Relaxed structures from a DFT study of anatase TiO2 with 1 Sr for Ti and 2 F for O in 8 formula units; lowest arrangement found, stress-free

They can include metastable forms, forms that only their symmetry keeps from distorting, and reference structures, such as a clean host or a free molecule. Many lattices were held, and may come from another functional. Learned potentials proposed many of the starting structures, and made any amorphous part.

A crystal, started in the anatase structure (SrTi7O14F2), relaxed in PBEsol with the lattice free:
{"group": "P-42m", "cell": {"a": 5.357, "c": 10.498}, "sites": [["F", "2g", 0, 0, 0.2092], ["O", "2h", 0.5, 0.5, 0.2632], ["O", "4m", 0, 0.5, 0.1896], ["O", "4n", 0.2014, 0.2014, 0.5947], ["O", "4n", 0.2548, 0.2548, 0.9635], ["Sr", "1b", 0.5, 0.5, 0.5], ["Ti", "1c", 0, 0, 0.5], ["Ti", "2e", 0, 0.5, 0], ["Ti", "4n", 0.2608, 0.2608, 0.7757]]}

A crystal, started in the anatase structure (SrTi7O14F2), relaxed in r2SCAN+rVV10 with the lattice free:
{"group": "P-42m", "cell": {"a": 5.357, "c": 10.514}, "sites": [["F", "2g", 0, 0, 0.2081], ["O", "2h", 0.5, 0.5, 0.2626], ["O", "4m", 0, 0.5, 0.1894], ["O", "4n", 0.201, 0.201, 0.5951], ["O", "4n", 0.255, 0.255, 0.9637], ["Sr", "1b", 0.5, 0.5, 0.5], ["Ti", "1c", 0, 0, 0.5], ["Ti", "2e", 0, 0.5, 0], ["Ti", "4n", 0.2607, 0.2607, 0.7758]]}

A crystal, started in the anatase structure (SrTi7O14F2), relaxed in LDA with the lattice free:
{"group": "P-42m", "cell": {"a": 5.312, "c": 10.411}, "sites": [["F", "2g", 0, 0, 0.2094], ["O", "2h", 0.5, 0.5, 0.2634], ["O", "4m", 0, 0.5, 0.1898], ["O", "4n", 0.2019, 0.2019, 0.5946], ["O", "4n", 0.2545, 0.2545, 0.9638], ["Sr", "1b", 0.5, 0.5, 0.5], ["Ti", "1c", 0, 0, 0.5], ["Ti", "2e", 0, 0.5, 0], ["Ti", "4n", 0.2605, 0.2605, 0.7756]]}
